Relaxed structures from a DFT study of these cases:
- a 2-atom Ru cluster on bare monoclinic ZrO2(-111)
- a single Ru adatom on bare monoclinic ZrO2(-111)
- a 3-atom Ru cluster on bare monoclinic ZrO2(-111)
- a 4-atom Ru cluster on bare monoclinic ZrO2(-111)
- a 5-atom Ru cluster on bare monoclinic ZrO2(-111)
- a 6-atom Ru cluster on bare monoclinic ZrO2(-111)

They can include metastable forms and reference structures, such as a clean host or a free molecule. Learned potentials proposed many of the starting structures, and made any amorphous part.

A slab (O72Ru2Zr36, net moment 2 μB), relaxed in rev-vdW-DF2 with the first 36 atoms held:
110
Lattice="11.9703 0 0 -4.9808 11.1149 0 0 0 27.3" pbc="T T F"
O 8.003 3.232 2
O 2.352 6.937 2
O -3.298 10.642 2
O 10.682 0.442 2.446
O 5.032 4.147 2.446
O -0.619 7.852 2.446
O 4.436 0.532 2.537
O -1.214 4.237 2.537
O 5.106 7.942 2.537
O 8.232 0.659 2.926
Zr 9.528 2.347 2.899
O 2.582 4.364 2.926
Zr 3.877 6.052 2.899
O -3.069 8.069 2.926
Zr -1.773 9.757 2.899
O 1.8 2.027 3.142
O 8.12 5.732 3.142
O 2.47 9.437 3.142
Zr 3.832 2.599 3.155
Zr -1.819 6.304 3.155
Zr 4.501 10.009 3.155
Zr 6.307 0.128 3.431
Zr 0.589 0.353 3.428
Zr 0.657 3.833 3.431
Zr 6.909 4.058 3.428
Zr 6.976 7.538 3.431
Zr 1.258 7.762 3.428
O 5.876 2.143 3.948
O 0.226 5.848 3.948
O 6.546 9.553 3.948
O -0.562 2.257 4.149
O 5.758 5.962 4.149
O 0.108 9.667 4.149
O 8.593 3.098 4.498
O 2.943 6.803 4.498
O -2.708 10.508 4.498
O 3.774 2.951 5.15
O -1.879 6.669 5.149
O 4.434 10.374 5.139
O 6.697 0.22 5.519
O 1.05 3.917 5.516
O 7.362 7.608 5.523
O 0.238 0.313 5.746
O 6.565 4.012 5.747
O 0.908 7.708 5.753
Zr 5.545 2.062 6.057
Zr -0.114 5.772 6.056
Zr 6.206 9.485 6.078
O 4.249 0.474 6.215
O -1.406 4.177 6.193
O 4.921 7.869 6.239
Zr -0.279 2.297 6.306
Zr 6.046 5.999 6.313
Zr 0.401 9.71 6.303
Zr 8.611 3.616 6.526
Zr 2.958 7.302 6.525
Zr -2.694 10.997 6.522
O 9.745 1.738 6.643
O 4.075 5.418 6.589
O -1.545 9.129 6.635
Zr 8.462 0.12 6.786
Zr 2.806 3.83 6.766
Zr -2.853 7.543 6.78
O 1.782 1.884 7.089
O 8.088 5.607 7.118
O 2.441 9.296 7.09
O 7.297 1.992 7.321
O 1.63 5.658 7.326
O -3.988 9.391 7.274
O 4.587 2.954 7.7
O -1.08 6.616 7.701
O 5.18 10.334 7.658
O -0.218 2.867 8.345
O 0.429 10.239 8.335
O 6.002 6.379 8.38
O 8.919 3.67 8.677
O 3.232 7.309 8.657
O -2.349 11.101 8.7
O 8.092 0.055 8.916
O 2.476 3.735 8.894
O -3.176 7.454 8.894
Zr 1.527 1.822 9.345
O 0.119 0.182 9.362
Zr 7.681 2.095 9.406
Zr 7.755 5.579 9.435
Zr 2.006 5.74 9.409
Zr 2.074 9.229 9.392
Zr -3.523 9.477 9.447
O 6.363 8.882 9.627
Zr 4.537 3.305 9.691
Zr -1.136 6.984 9.689
O 0.889 7.538 9.683
Zr 5.087 10.675 9.724
O 6.568 3.91 9.814
O 5.77 1.552 9.917
Zr -1.219 3.513 9.933
Zr 5.026 7.205 9.946
O 0.136 5.169 10.025
Zr -0.495 10.962 9.96
O -1.582 9.022 10.214
O 9.495 1.732 10.334
O 3.881 5.37 10.348
O 3.344 1.791 10.427
O -2.345 5.434 10.419
O 3.92 9.07 10.397
O 0.268 2.404 10.893
O 6.707 6.559 10.902
O 1.033 10.069 10.852
Ru 0.153 0.235 11.356
Ru 6.99 8.982 11.53

A slab (O72Ru3Zr36, net moment 2 μB), relaxed in r2SCAN+rVV10 with the first 36 atoms held:
111
Lattice="11.9703 0 0 -4.9808 11.1149 0 0 0 27.3" pbc="T T F"
O 8.003 3.232 2
O 2.352 6.937 2
O -3.298 10.642 2
O 10.682 0.442 2.446
O 5.032 4.147 2.446
O -0.619 7.852 2.446
O 4.436 0.532 2.537
O -1.214 4.237 2.537
O 5.106 7.942 2.537
O 8.232 0.659 2.926
Zr 9.528 2.347 2.899
O 2.582 4.364 2.926
Zr 3.877 6.052 2.899
O -3.069 8.069 2.926
Zr -1.773 9.757 2.899
O 1.8 2.027 3.142
O 8.12 5.732 3.142
O 2.47 9.437 3.142
Zr 3.832 2.599 3.155
Zr -1.819 6.304 3.155
Zr 4.501 10.009 3.155
Zr 6.307 0.128 3.431
Zr 0.589 0.353 3.428
Zr 0.657 3.833 3.431
Zr 6.909 4.058 3.428
Zr 6.976 7.538 3.431
Zr 1.258 7.762 3.428
O 5.876 2.143 3.948
O 0.226 5.848 3.948
O 6.546 9.553 3.948
O -0.562 2.257 4.149
O 5.758 5.962 4.149
O 0.108 9.667 4.149
O 8.593 3.098 4.498
O 2.943 6.803 4.498
O -2.708 10.508 4.498
O 3.773 2.958 5.138
O -1.883 6.664 5.133
O 4.448 10.358 5.142
O 6.695 0.21 5.508
O 1.038 3.896 5.517
O 7.365 7.632 5.512
O 0.252 0.307 5.733
O 6.562 4.008 5.739
O 0.91 7.727 5.735
Zr 5.539 2.067 6.043
Zr -0.103 5.779 6.07
Zr 6.215 9.472 6.052
O 4.246 0.472 6.187
O 4.923 7.887 6.213
Zr -0.278 2.285 6.299
O -1.386 4.164 6.256
Zr 6.049 6.006 6.297
Zr 0.388 9.704 6.295
Zr 8.611 3.607 6.506
Zr 2.96 7.297 6.517
Zr -2.684 11.026 6.509
O 9.719 1.719 6.553
O 4.107 5.431 6.616
O -1.559 9.152 6.63
Zr 8.458 0.135 6.742
Zr 2.8 3.85 6.758
Zr -2.843 7.533 6.766
O 1.768 1.897 7.111
O 8.093 5.597 7.075
O 2.454 9.299 7.073
O 1.672 5.697 7.244
O 7.286 1.963 7.298
O -3.998 9.404 7.311
O -1.139 6.644 7.631
O 4.572 2.92 7.663
O 5.267 10.39 7.675
O 6.087 6.542 8.316
O 0.462 10.294 8.32
O -0.337 2.585 8.369
O 8.878 3.606 8.625
O 3.291 7.409 8.69
O -2.396 11.078 8.663
O 2.465 3.733 8.846
O 8.135 0.043 8.859
O -3.19 7.463 8.897
O 0.791 7.638 9.346
Zr 2.197 9.246 9.307
Zr 1.447 1.871 9.39
Zr 7.661 2.037 9.377
Zr 7.707 5.541 9.377
Zr 2.121 5.751 9.447
Zr -3.612 9.496 9.391
O 0.008 5.146 9.515
Zr 4.529 3.279 9.64
O 6.56 3.83 9.664
Zr -1.209 6.945 9.671
Zr 5.222 10.732 9.659
O 0.276 0.213 9.854
Zr -1.319 3.511 9.864
Zr 5.127 7.269 9.933
O 6.439 8.967 9.853
Zr -0.558 10.955 9.886
O 5.788 1.465 9.965
O 4.138 5.271 10.062
O 9.538 1.677 10.308
O -1.763 9.123 10.287
O 3.303 1.728 10.371
O -2.389 5.366 10.357
O 4.023 9.235 10.377
O 6.668 6.384 10.821
O 0.407 2.987 10.879
O 0.927 9.897 10.882
Ru 0.798 5.053 11.439
Ru 0.826 7.886 11.358
Ru 2.286 6.495 12.364

A slab (O72Ru3Zr36, net moment 6 μB), relaxed in r2SCAN+rVV10 with the first 36 atoms held:
111
Lattice="11.9703 0 0 -4.9808 11.1149 0 0 0 27.3" pbc="T T F"
O 8.003 3.232 2
O 2.352 6.937 2
O -3.298 10.642 2
O 10.682 0.442 2.446
O 5.032 4.147 2.446
O -0.619 7.852 2.446
O 4.436 0.532 2.537
O -1.214 4.237 2.537
O 5.106 7.942 2.537
O 8.232 0.659 2.926
Zr 9.528 2.347 2.899
O 2.582 4.364 2.926
Zr 3.877 6.052 2.899
O -3.069 8.069 2.926
Zr -1.773 9.757 2.899
O 1.8 2.027 3.142
O 8.12 5.732 3.142
O 2.47 9.437 3.142
Zr 3.832 2.599 3.155
Zr -1.819 6.304 3.155
Zr 4.501 10.009 3.155
Zr 6.307 0.128 3.431
Zr 0.589 0.353 3.428
Zr 0.657 3.833 3.431
Zr 6.909 4.058 3.428
Zr 6.976 7.538 3.431
Zr 1.258 7.762 3.428
O 5.876 2.143 3.948
O 0.226 5.848 3.948
O 6.546 9.553 3.948
O -0.562 2.257 4.149
O 5.758 5.962 4.149
O 0.108 9.667 4.149
O 8.593 3.098 4.498
O 2.943 6.803 4.498
O -2.708 10.508 4.498
O 3.773 2.963 5.143
O -1.883 6.667 5.126
O 4.45 10.363 5.14
O 6.696 0.214 5.508
O 1.042 3.897 5.517
O 7.362 7.632 5.51
O 0.255 0.312 5.734
O 6.561 4.005 5.739
O 0.909 7.724 5.733
Zr 5.536 2.07 6.05
Zr 6.216 9.476 6.05
Zr -0.106 5.778 6.066
O 4.248 0.473 6.181
O -1.39 4.164 6.237
O 4.924 7.888 6.205
Zr -0.275 2.287 6.298
Zr 6.047 6.003 6.291
Zr 0.389 9.704 6.292
Zr 8.612 3.606 6.507
Zr 2.961 7.298 6.506
Zr -2.679 11.032 6.516
O 9.723 1.721 6.567
O 4.107 5.428 6.616
O -1.553 9.152 6.634
Zr 8.457 0.136 6.744
Zr 2.799 3.846 6.77
Zr -2.845 7.538 6.754
O 1.777 1.901 7.118
O 8.092 5.596 7.068
O 2.456 9.299 7.059
O 1.671 5.692 7.25
O 7.284 1.963 7.303
O -3.996 9.412 7.303
O -1.154 6.633 7.615
O 4.569 2.922 7.683
O 5.265 10.385 7.672
O 6.087 6.537 8.309
O 0.472 10.308 8.315
O -0.318 2.63 8.356
O 8.877 3.611 8.632
O 3.296 7.396 8.666
O -2.369 11.075 8.669
O 8.133 0.038 8.859
O 2.472 3.765 8.873
O -3.192 7.469 8.877
O 0.778 7.625 9.299
Zr 2.2 9.226 9.294
Zr 1.452 1.878 9.411
Zr 7.658 2.035 9.382
Zr 7.728 5.537 9.364
Zr 2.103 5.801 9.43
Zr -3.6 9.501 9.382
O 0.023 5.175 9.543
Zr -1.2 6.977 9.645
Zr 4.517 3.3 9.664
O 6.545 3.842 9.654
Zr 5.222 10.727 9.654
O 0.274 0.212 9.81
Zr -1.296 3.521 9.865
Zr 5.154 7.268 9.923
O 6.455 8.971 9.861
Zr -0.516 10.918 9.907
O 5.793 1.47 10.001
O 4.07 5.335 10.159
O 9.543 1.674 10.294
O -2.377 5.386 10.341
O -1.754 9.106 10.276
O 3.314 1.742 10.377
O 4.032 9.207 10.358
O 6.687 6.383 10.81
O 0.972 9.795 10.847
O 0.395 2.927 10.871
Ru 0.968 7.633 11.458
Ru 0.693 5.136 11.557
Ru 1.696 6.381 13.296

A slab (O72Ru3Zr36, net moment 2 μB), relaxed in r2SCAN+rVV10 with the first 36 atoms held:
111
Lattice="11.9703 0 0 -4.9808 11.1149 0 0 0 27.3" pbc="T T F"
O 8.003 3.232 2
O 2.352 6.937 2
O -3.298 10.642 2
O 10.682 0.442 2.446
O 5.032 4.147 2.446
O -0.619 7.852 2.446
O 4.436 0.532 2.537
O -1.214 4.237 2.537
O 5.106 7.942 2.537
O 8.232 0.659 2.926
Zr 9.528 2.347 2.899
O 2.582 4.364 2.926
Zr 3.877 6.052 2.899
O -3.069 8.069 2.926
Zr -1.773 9.757 2.899
O 1.8 2.027 3.142
O 8.12 5.732 3.142
O 2.47 9.437 3.142
Zr 3.832 2.599 3.155
Zr -1.819 6.304 3.155
Zr 4.501 10.009 3.155
Zr 6.307 0.128 3.431
Zr 0.589 0.353 3.428
Zr 0.657 3.833 3.431
Zr 6.909 4.058 3.428
Zr 6.976 7.538 3.431
Zr 1.258 7.762 3.428
O 5.876 2.143 3.948
O 0.226 5.848 3.948
O 6.546 9.553 3.948
O -0.562 2.257 4.149
O 5.758 5.962 4.149
O 0.108 9.667 4.149
O 8.593 3.098 4.498
O 2.943 6.803 4.498
O -2.708 10.508 4.498
O 3.78 2.954 5.14
O -1.878 6.665 5.141
O 4.438 10.371 5.13
O 6.697 0.222 5.51
O 1.045 3.919 5.507
O 7.358 7.6 5.518
O 0.238 0.315 5.734
O 6.575 4.017 5.733
O 0.91 7.711 5.738
Zr 5.546 2.064 6.05
Zr -0.116 5.774 6.048
Zr 6.215 9.484 6.069
O 4.255 0.478 6.203
O -1.405 4.178 6.18
O 4.93 7.869 6.247
Zr -0.279 2.294 6.293
Zr 6.041 5.992 6.298
Zr 0.399 9.711 6.291
Zr 8.621 3.617 6.509
Zr 2.958 7.311 6.504
Zr -2.69 11.003 6.511
O 9.747 1.742 6.635
O 4.068 5.427 6.56
O -1.54 9.133 6.613
Zr 2.806 3.841 6.743
Zr 8.459 0.124 6.763
Zr -2.849 7.557 6.765
O 1.788 1.891 7.057
O 8.091 5.604 7.12
O 2.442 9.301 7.07
O -3.978 9.398 7.245
O 7.306 1.999 7.305
O 1.631 5.667 7.302
O 5.172 10.337 7.629
O 4.599 2.98 7.672
O -1.079 6.626 7.681
O -0.198 2.904 8.314
O 0.44 10.252 8.309
O 5.986 6.307 8.363
O 3.217 7.312 8.628
O 8.921 3.672 8.665
O -2.339 11.106 8.667
O 8.113 0.057 8.89
O 2.487 3.749 8.86
O -3.177 7.46 8.858
O 0.121 0.214 9.26
Zr 1.534 1.82 9.293
Zr 7.697 2.09 9.384
Zr 7.779 5.575 9.38
Zr 1.995 5.738 9.381
Zr 2.068 9.249 9.369
Zr -3.557 9.496 9.44
O 6.335 8.854 9.523
Zr 4.556 3.323 9.655
Zr -1.137 7.007 9.66
O 0.89 7.546 9.651
Zr 5.13 10.671 9.666
O 6.598 3.927 9.833
O 5.784 1.565 9.856
Zr -1.207 3.519 9.895
Zr 4.988 7.215 9.854
Zr -0.506 10.982 9.919
O 0.138 5.171 10.006
O -1.568 9.033 10.146
O 9.538 1.708 10.274
O 3.882 5.387 10.304
O 3.94 9.081 10.342
O 3.37 1.813 10.363
O -2.345 5.444 10.371
O 1.029 10.091 10.811
O 0.257 2.384 10.856
O 6.715 6.672 10.877
Ru 0.346 0.327 11.325
Ru 7.071 8.682 11.462
Ru -3.572 9.998 12.746

A slab (O72Ru3Zr36, net moment 2 μB), relaxed in PBEsol with the first 36 atoms held:
111
Lattice="11.9703 0 0 -4.9808 11.1149 0 0 0 27.3" pbc="T T F"
O 8.003 3.232 2
O 2.352 6.937 2
O -3.298 10.642 2
O 10.682 0.442 2.446
O 5.032 4.147 2.446
O -0.619 7.852 2.446
O 4.436 0.532 2.537
O -1.214 4.237 2.537
O 5.106 7.942 2.537
O 8.232 0.659 2.926
Zr 9.528 2.347 2.899
O 2.582 4.364 2.926
Zr 3.877 6.052 2.899
O -3.069 8.069 2.926
Zr -1.773 9.757 2.899
O 1.8 2.027 3.142
O 8.12 5.732 3.142
O 2.47 9.437 3.142
Zr 3.832 2.599 3.155
Zr -1.819 6.304 3.155
Zr 4.501 10.009 3.155
Zr 6.307 0.128 3.431
Zr 0.589 0.353 3.428
Zr 0.657 3.833 3.431
Zr 6.909 4.058 3.428
Zr 6.976 7.538 3.431
Zr 1.258 7.762 3.428
O 5.876 2.143 3.948
O 0.226 5.848 3.948
O 6.546 9.553 3.948
O -0.562 2.257 4.149
O 5.758 5.962 4.149
O 0.108 9.667 4.149
O 8.593 3.098 4.498
O 2.943 6.803 4.498
O -2.708 10.508 4.498
O 3.77 2.951 5.131
O -1.886 6.659 5.125
O 4.446 10.352 5.135
O 6.691 0.209 5.501
O 1.034 3.894 5.51
O 7.361 7.632 5.504
O 0.253 0.307 5.722
O 6.562 4.006 5.727
O 0.909 7.725 5.723
Zr 5.535 2.06 6.029
Zr 6.21 9.466 6.037
Zr -0.108 5.772 6.056
O 4.243 0.469 6.181
O -1.39 4.16 6.244
O 4.922 7.885 6.203
Zr -0.277 2.286 6.287
Zr 6.051 6.007 6.283
Zr 0.39 9.704 6.283
O 9.719 1.718 6.549
Zr 8.604 3.604 6.497
Zr 2.954 7.293 6.506
Zr -2.689 11.023 6.498
O 4.108 5.43 6.598
O -1.559 9.152 6.619
Zr 8.458 0.138 6.734
Zr 2.802 3.856 6.748
Zr -2.844 7.537 6.756
O 1.763 1.895 7.103
O 8.087 5.596 7.062
O 2.45 9.296 7.057
O 1.675 5.694 7.223
O 7.287 1.96 7.282
O -3.998 9.405 7.292
O 4.572 2.924 7.64
O -1.147 6.643 7.608
O 5.265 10.393 7.653
O 6.086 6.545 8.296
O 0.462 10.295 8.302
O -0.341 2.584 8.353
O 8.868 3.605 8.61
O -2.4 11.08 8.647
O 3.291 7.404 8.671
O 8.131 0.039 8.841
O 2.465 3.732 8.824
O -3.196 7.465 8.875
Zr 7.702 5.537 9.35
O 0.78 7.632 9.287
Zr 2.196 9.236 9.276
Zr 1.446 1.869 9.358
Zr 7.66 2.035 9.354
Zr 2.125 5.751 9.422
Zr -3.614 9.499 9.365
O 0.005 5.14 9.466
Zr 4.526 3.274 9.612
O 6.555 3.824 9.642
Zr -1.212 6.949 9.64
Zr 5.217 10.726 9.629
O 0.27 0.218 9.822
Zr -1.326 3.514 9.838
O 6.44 8.969 9.839
Zr 5.128 7.268 9.907
Zr -0.562 10.949 9.859
O 5.787 1.459 9.953
O 4.134 5.266 10.04
O 3.305 1.725 10.333
O 9.539 1.674 10.27
O -2.387 5.369 10.314
O -1.772 9.125 10.252
O 4.025 9.227 10.34
O 6.662 6.376 10.791
O 0.417 3.013 10.854
O 0.908 9.86 10.86
Ru 0.855 7.871 11.293
Ru 0.761 5.043 11.376
Ru 2.229 6.45 12.342

A slab (O72Ru3Zr36, net moment 2 μB), relaxed in rev-vdW-DF2 with the first 36 atoms held:
111
Lattice="11.9703 0 0 -4.9808 11.1149 0 0 0 27.3" pbc="T T F"
O 8.003 3.232 2
O 2.352 6.937 2
O -3.298 10.642 2
O 10.682 0.442 2.446
O 5.032 4.147 2.446
O -0.619 7.852 2.446
O 4.436 0.532 2.537
O -1.214 4.237 2.537
O 5.106 7.942 2.537
O 8.232 0.659 2.926
Zr 9.528 2.347 2.899
O 2.582 4.364 2.926
Zr 3.877 6.052 2.899
O -3.069 8.069 2.926
Zr -1.773 9.757 2.899
O 1.8 2.027 3.142
O 8.12 5.732 3.142
O 2.47 9.437 3.142
Zr 3.832 2.599 3.155
Zr -1.819 6.304 3.155
Zr 4.501 10.009 3.155
Zr 6.307 0.128 3.431
Zr 0.589 0.353 3.428
Zr 0.657 3.833 3.431
Zr 6.909 4.058 3.428
Zr 6.976 7.538 3.431
Zr 1.258 7.762 3.428
O 5.876 2.143 3.948
O 0.226 5.848 3.948
O 6.546 9.553 3.948
O -0.562 2.257 4.149
O 5.758 5.962 4.149
O 0.108 9.667 4.149
O 8.593 3.098 4.498
O 2.943 6.803 4.498
O -2.708 10.508 4.498
O 3.768 2.958 5.147
O -1.887 6.665 5.141
O 4.443 10.356 5.15
O 6.698 0.212 5.515
O 1.041 3.898 5.525
O 7.366 7.633 5.52
O 0.248 0.304 5.744
O 0.906 7.723 5.746
O 6.558 4.005 5.751
Zr 5.536 2.065 6.051
Zr -0.107 5.777 6.078
Zr 6.212 9.471 6.06
O 4.242 0.469 6.197
O 4.919 7.885 6.228
Zr -0.276 2.288 6.312
O -1.392 4.161 6.261
Zr 6.051 6.009 6.312
Zr 0.391 9.706 6.307
Zr 8.603 3.6 6.52
Zr 2.953 7.288 6.531
Zr -2.691 11.018 6.521
O 9.718 1.715 6.567
O 4.106 5.425 6.627
O -1.558 9.146 6.643
Zr 8.457 0.13 6.763
Zr 2.798 3.845 6.78
Zr -2.844 7.528 6.787
O 1.766 1.892 7.128
O 8.09 5.594 7.093
O 2.452 9.295 7.088
O 7.28 1.957 7.322
O 1.664 5.691 7.272
O -4.005 9.399 7.333
O 4.571 2.909 7.686
O -1.141 6.629 7.656
O 5.268 10.384 7.699
O 6.079 6.536 8.345
O 0.454 10.291 8.344
O -0.343 2.58 8.394
O 8.882 3.602 8.646
O 3.293 7.404 8.713
O -2.396 11.076 8.684
O 8.131 0.036 8.885
O 2.46 3.727 8.875
O -3.194 7.46 8.925
Zr 2.192 9.238 9.331
Zr 1.443 1.864 9.418
Zr 7.659 2.032 9.408
Zr 7.704 5.537 9.409
O 0.778 7.633 9.361
Zr -3.618 9.494 9.421
Zr 2.119 5.749 9.483
O 0.008 5.137 9.55
Zr 4.524 3.267 9.67
O 6.555 3.825 9.691
Zr -1.212 6.943 9.706
Zr 5.214 10.721 9.691
O 0.267 0.211 9.892
Zr -1.325 3.503 9.906
O 6.435 8.957 9.89
Zr -0.565 10.945 9.923
O 5.787 1.454 10.011
Zr 5.12 7.259 9.977
O 4.132 5.261 10.108
O -1.776 9.122 10.332
O 3.298 1.717 10.413
O 9.531 1.671 10.352
O -2.391 5.361 10.4
O 4.014 9.226 10.422
O 0.416 2.98 10.923
O 6.668 6.374 10.866
O 0.919 9.873 10.926
Ru 0.859 7.87 11.397
Ru 0.791 5.029 11.482
Ru 2.268 6.455 12.441

A slab (O72Ru3Zr36, net moment 2 μB), relaxed in PBEsol with the first 36 atoms held:
111
Lattice="11.9703 0 0 -4.9808 11.1149 0 0 0 27.3" pbc="T T F"
O 8.003 3.232 2
O 2.352 6.937 2
O -3.298 10.642 2
O 10.682 0.442 2.446
O 5.032 4.147 2.446
O -0.619 7.852 2.446
O 4.436 0.532 2.537
O -1.214 4.237 2.537
O 5.106 7.942 2.537
O 8.232 0.659 2.926
Zr 9.528 2.347 2.899
O 2.582 4.364 2.926
Zr 3.877 6.052 2.899
O -3.069 8.069 2.926
Zr -1.773 9.757 2.899
O 1.8 2.027 3.142
O 8.12 5.732 3.142
O 2.47 9.437 3.142
Zr 3.832 2.599 3.155
Zr -1.819 6.304 3.155
Zr 4.501 10.009 3.155
Zr 6.307 0.128 3.431
Zr 0.589 0.353 3.428
Zr 0.657 3.833 3.431
Zr 6.909 4.058 3.428
Zr 6.976 7.538 3.431
Zr 1.258 7.762 3.428
O 5.876 2.143 3.948
O 0.226 5.848 3.948
O 6.546 9.553 3.948
O -0.562 2.257 4.149
O 5.758 5.962 4.149
O 0.108 9.667 4.149
O 8.593 3.098 4.498
O 2.943 6.803 4.498
O -2.708 10.508 4.498
O 3.77 2.95 5.131
O -1.886 6.659 5.125
O 4.447 10.353 5.135
O 6.691 0.209 5.501
O 1.034 3.894 5.51
O 7.361 7.631 5.504
O 0.253 0.307 5.723
O 6.562 4.006 5.728
O 0.909 7.724 5.723
Zr 5.535 2.06 6.03
Zr 6.21 9.466 6.037
Zr -0.108 5.773 6.056
O 4.243 0.469 6.18
O -1.391 4.161 6.243
O 4.921 7.886 6.202
Zr -0.278 2.287 6.288
Zr 6.051 6.008 6.282
Zr 0.389 9.704 6.283
O 9.718 1.719 6.548
Zr 8.604 3.604 6.497
Zr 2.954 7.294 6.506
Zr -2.689 11.022 6.498
O 4.109 5.43 6.597
O -1.56 9.152 6.618
Zr 8.458 0.138 6.734
Zr 2.803 3.856 6.747
Zr -2.843 7.536 6.757
O 1.763 1.894 7.105
O 8.087 5.596 7.063
O 2.451 9.297 7.055
O 1.675 5.694 7.225
O 7.286 1.96 7.283
O -3.998 9.404 7.293
O 4.571 2.925 7.64
O -1.147 6.642 7.608
O 5.265 10.393 7.654
O 6.088 6.549 8.295
O 0.461 10.295 8.301
O -0.34 2.587 8.352
O 8.867 3.605 8.61
O -2.4 11.081 8.646
O 3.293 7.404 8.67
O 8.132 0.039 8.841
O 2.465 3.733 8.822
O -3.194 7.465 8.877
Zr 7.704 5.537 9.348
O 0.782 7.629 9.276
Zr 2.195 9.235 9.276
Zr 1.447 1.866 9.353
Zr 7.657 2.034 9.355
Zr 2.124 5.752 9.42
Zr -3.613 9.5 9.366
O 0.007 5.14 9.468
Zr 4.525 3.275 9.612
O 6.552 3.826 9.636
Zr -1.208 6.947 9.642
Zr 5.217 10.726 9.63
O 0.27 0.218 9.821
Zr -1.329 3.511 9.839
O 6.441 8.97 9.844
Zr 5.13 7.269 9.905
Zr -0.563 10.947 9.86
O 5.788 1.459 9.954
O 4.132 5.269 10.038
O 3.305 1.725 10.331
O 9.537 1.675 10.273
O -2.386 5.366 10.314
O -1.773 9.13 10.253
O 4.026 9.226 10.338
O 6.662 6.374 10.791
O 0.415 3.012 10.855
O 0.908 9.853 10.856
Ru 0.861 7.859 11.288
Ru 0.756 5.034 11.377
Ru 2.205 6.438 12.378

A slab (O72Ru3Zr36, net moment 6 μB), relaxed in rev-vdW-DF2 with the first 36 atoms held:
111
Lattice="11.9703 0 0 -4.9808 11.1149 0 0 0 27.3" pbc="T T F"
O 8.003 3.232 2
O 2.352 6.937 2
O -3.298 10.642 2
O 10.682 0.442 2.446
O 5.032 4.147 2.446
O -0.619 7.852 2.446
O 4.436 0.532 2.537
O -1.214 4.237 2.537
O 5.106 7.942 2.537
O 8.232 0.659 2.926
Zr 9.528 2.347 2.899
O 2.582 4.364 2.926
Zr 3.877 6.052 2.899
O -3.069 8.069 2.926
Zr -1.773 9.757 2.899
O 1.8 2.027 3.142
O 8.12 5.732 3.142
O 2.47 9.437 3.142
Zr 3.832 2.599 3.155
Zr -1.819 6.304 3.155
Zr 4.501 10.009 3.155
Zr 6.307 0.128 3.431
Zr 0.589 0.353 3.428
Zr 0.657 3.833 3.431
Zr 6.909 4.058 3.428
Zr 6.976 7.538 3.431
Zr 1.258 7.762 3.428
O 5.876 2.143 3.948
O 0.226 5.848 3.948
O 6.546 9.553 3.948
O -0.562 2.257 4.149
O 5.758 5.962 4.149
O 0.108 9.667 4.149
O 8.593 3.098 4.498
O 2.943 6.803 4.498
O -2.708 10.508 4.498
O -1.887 6.666 5.135
O 4.444 10.361 5.15
O 3.769 2.961 5.152
O 6.698 0.215 5.516
O 1.043 3.899 5.526
O 7.364 7.633 5.518
O 0.251 0.309 5.746
O 0.905 7.721 5.744
O 6.557 4.002 5.752
Zr 5.533 2.068 6.058
Zr -0.11 5.775 6.074
Zr 6.213 9.474 6.058
O 4.244 0.47 6.193
O -1.396 4.161 6.249
O 4.919 7.885 6.22
Zr -0.274 2.289 6.314
Zr 6.049 6.005 6.305
Zr 0.391 9.706 6.305
Zr 8.605 3.597 6.522
Zr 2.954 7.29 6.52
Zr -2.686 11.024 6.529
O 9.721 1.716 6.58
O 4.106 5.423 6.628
O -1.554 9.147 6.646
Zr 8.455 0.13 6.766
Zr 2.797 3.84 6.791
Zr -2.846 7.532 6.776
O 1.774 1.897 7.134
O 8.089 5.592 7.086
O 2.452 9.295 7.078
O 7.278 1.956 7.328
O 1.664 5.686 7.275
O -4.002 9.405 7.327
O -1.154 6.624 7.639
O 4.568 2.913 7.708
O 5.265 10.377 7.698
O 6.078 6.529 8.337
O 0.463 10.301 8.343
O -0.326 2.623 8.383
O 8.877 3.608 8.656
O 3.296 7.389 8.688
O -2.371 11.072 8.692
O 8.129 0.029 8.889
O 2.466 3.758 8.901
O -3.199 7.462 8.906
O 0.772 7.614 9.319
Zr 2.195 9.214 9.324
Zr 1.448 1.87 9.438
Zr 7.655 2.029 9.415
Zr 7.723 5.53 9.395
Zr -3.606 9.498 9.413
Zr 2.093 5.796 9.461
O 0.021 5.163 9.57
Zr 4.51 3.289 9.696
O 6.537 3.834 9.683
Zr -1.207 6.97 9.679
Zr 5.214 10.715 9.689
O 0.267 0.207 9.849
Zr -1.304 3.513 9.907
O 6.45 8.96 9.9
Zr -0.525 10.908 9.944
O 5.793 1.459 10.046
Zr 5.145 7.255 9.962
O 4.057 5.327 10.207
O 9.536 1.668 10.34
O -1.766 9.102 10.319
O 3.308 1.731 10.42
O -2.381 5.378 10.386
O 4.023 9.195 10.405
O 0.405 2.924 10.913
O 6.684 6.369 10.852
O 0.963 9.772 10.892
Ru 0.963 7.622 11.488
Ru 0.673 5.105 11.594
Ru 1.648 6.363 13.346
